Relaxed surfaces of YFS (P-6m2)

Miller indices refer to the conventional cell with roughly a = 3.9 Å, c = 3.7 Å. A slab's termination, or an adsorbate's site, needn't be the most stable one. Unless it was free, the lattice is the bulk crystal's, which may come from another functional.

A (11-22) slab (10 F, 10 S and 10 Y atoms), relaxed in r2SCAN:
30
Lattice="5.4722 0 0 0 6.7587 0 0 0 27.6108" pbc="T T F"
F 5.378 4.592 7.364
F 4.446 1.799 7.49
S 2.817 5.914 7.839
Y 0.123 6.712 7.87
Y 4.018 3.545 8.739
S 1.483 2.098 9.103
S 5.391 5.621 10.339
F 2.7 4.402 10.396
Y 2.67 6.661 10.483
S 4.06 2.086 11.681
Y 1.32 3.212 11.684
F 1.283 0.985 11.852
F 5.39 4.385 13.051
S 2.653 5.502 13.13
Y 5.361 6.636 13.191
Y 4.007 3.256 14.419
S 1.242 2.123 14.481
F 3.978 1.006 14.56
F 2.613 4.365 15.759
S 5.308 5.465 15.93
Y 2.576 6.591 15.927
Y 1.225 3.282 17.128
F 1.196 1.022 17.215
S 3.977 2.241 17.272
S 2.413 5.477 18.508
Y 5.35 0.166 18.871
Y 3.772 3.333 19.741
S 1.079 2.535 19.772
F 4.922 5.179 20.12
F 3.99 1.213 20.247

A (11-22) slab (20 F, 20 S and 20 Y atoms), relaxed in r2SCAN:
60
Lattice="5.4722 0 0 0 13.5173 0 0 0 28.9786" pbc="T T F"
F 5.158 11.234 7.405
F 4.583 1.798 7.624
S 2.707 12.73 7.884
Y 0.053 13.313 7.861
F 3.899 7.962 8.624
F 3.053 5.123 8.802
Y 3.981 10.122 8.96
Y 4.264 3.362 9.129
S 1.296 9.131 9.121
S 1.581 2.32 9.219
Y 2.609 6.912 10.046
S 0.147 5.404 10.388
S 5.356 12.48 10.372
F 2.724 11.25 10.51
Y 2.62 13.476 10.489
S 4.041 2.23 11.633
F 1.333 7.741 11.749
S 4.044 8.877 11.691
Y 1.305 9.976 11.707
Y 1.323 3.303 11.82
F 1.271 1.041 11.88
S 2.708 5.451 12.964
Y 5.365 6.639 13.02
F 5.35 11.144 13.055
F 5.42 4.418 13.205
S 2.638 12.3 13.189
Y 5.374 13.393 13.187
F 3.988 1.096 14.489
S 1.252 2.158 14.489
Y 3.988 3.346 14.489
F 3.988 7.714 14.489
S 1.252 8.88 14.489
Y 3.988 9.983 14.489
F 2.557 4.418 15.774
S 5.339 12.3 15.79
Y 2.603 13.393 15.791
F 2.627 11.144 15.924
S 5.269 5.451 16.015
Y 2.611 6.639 15.958
F 1.233 1.041 17.099
Y 1.181 3.303 17.159
F 1.171 7.741 17.23
S 3.936 2.23 17.346
S 3.933 8.877 17.288
Y 1.199 9.976 17.271
F 5.253 11.25 18.469
Y 5.356 13.476 18.489
S 2.357 5.404 18.591
S 2.621 12.48 18.606
Y 5.367 6.912 18.933
S 0.923 2.32 19.759
Y 3.713 3.362 19.85
S 1.208 9.131 19.858
Y 3.996 10.122 20.019
F 4.923 5.123 20.177
F 4.078 7.962 20.355
S 5.27 12.73 21.095
Y 2.451 13.313 21.118
F 3.394 1.798 21.354
F 2.819 11.234 21.573

A (11-21) slab (18 F, 18 S and 18 Y atoms), relaxed in r2SCAN:
54
Lattice="6.7587 0 0 0 8.6083 0 0 0 30.9518" pbc="T T F"
S 0.615 6.193 7.224
F 4.396 0.114 7.608
Y 6.556 8.504 7.808
F 1.726 0.603 8.541
S 5.941 2.497 8.656
F 4.455 5.419 9.332
Y 3.635 1.178 9.382
Y 6.632 5.026 9.351
S 2.244 3.403 10.311
S 5.725 7.904 10.296
F 1.24 6.115 10.865
Y 3.45 5.968 11.144
Y 0.093 1.797 11.176
F 4.599 1.837 11.257
S 2.282 0.066 11.843
S 5.689 4.407 12.038
Y 0.087 6.964 12.778
F 4.551 6.987 12.833
Y 3.373 2.645 12.898
F 1.147 2.624 12.968
S 2.275 5.255 13.692
S 5.667 0.938 13.796
F 1.206 7.87 14.529
F 4.519 3.545 14.62
Y 6.755 3.549 14.623
Y 3.466 7.848 14.627
S 5.69 6.148 15.438
S 2.311 1.812 15.513
Y 0.086 0.112 16.325
F 1.14 4.414 16.331
Y 3.376 4.41 16.329
F 4.585 0.09 16.423
S 2.288 7.022 17.156
S 5.654 2.705 17.26
F 4.527 5.336 17.984
F 1.172 0.973 18.119
Y 6.753 5.315 18.054
Y 3.466 0.996 18.173
S 2.31 3.553 18.914
S 5.661 7.893 19.108
F 1.22 6.123 19.695
Y 0.071 1.992 19.808
Y 3.472 6.163 19.776
F 4.619 1.845 20.087
S 5.624 4.557 20.641
S 2.346 0.056 20.655
F 1.076 2.541 21.62
Y 3.252 2.934 21.601
Y 0.255 6.781 21.57
S 2.562 5.463 22.296
F 5.106 7.357 22.411
Y 3.177 8.064 23.144
F 1.017 7.846 23.344
S 3.994 1.766 23.728

A (0001) slab (8 F, 8 S and 8 Y atoms), relaxed in r2SCAN:
24
Lattice="3.9021 0 0 0 6.7587 0 0 0 30.6461" pbc="T T F"
F 1.951 6.258 6.904
Y 0 6.515 8.033
S 1.951 1.034 9.505
S 0 4.526 9.589
Y 1.951 3.356 11.348
F 0 2.205 11.405
F 1.951 5.596 11.564
Y 0 6.703 11.604
S 1.951 1.11 13.405
S 0 4.438 13.398
F 0 2.213 15.336
Y 1.951 3.34 15.26
F 1.951 5.592 15.31
Y 0 6.72 15.386
S 1.951 1.059 17.248
S 0 4.489 17.241
Y 1.951 3.324 19.042
F 0 2.217 19.082
F 1.951 5.584 19.241
Y 0 6.735 19.299
S 1.951 1.146 21.057
S 0 4.414 21.141
Y 1.951 3.136 22.613
F 0 2.879 23.742

A (10-12) slab (9 F, 9 S and 9 Y atoms), relaxed in r2SCAN with the first 11 atoms held:
27
Lattice="3.9021 0 0 0 7.7716 0 0 0 29.758" pbc="T T F"
F 0 3.853 12.099
S 0 6.759 12.655
Y 0 1.894 13.211
F 1.951 0.914 13.767
S 1.951 3.821 14.323
Y 1.951 6.727 14.879
F 0 5.747 15.435
S 0 0.882 15.991
Y 0 3.788 16.547
F 1.951 2.808 17.103
S 1.951 5.714 17.659
S 1.951 0.281 7.581
Y 1.951 2.798 8.573
F 0 1.964 8.833
S 0 4.754 9.205
Y 0 7.534 9.361
F 1.951 6.722 10.336
S 1.951 1.945 11.101
Y 1.951 4.858 11.516
Y 1.951 0.812 18.063
F 0 7.678 18.682
S 0 2.87 19.353
Y 0 5.836 19.87
F 1.951 4.747 20.925
S 1.951 7.665 20.871
Y 1.951 2.519 21.323
F 0 2.704 22.402
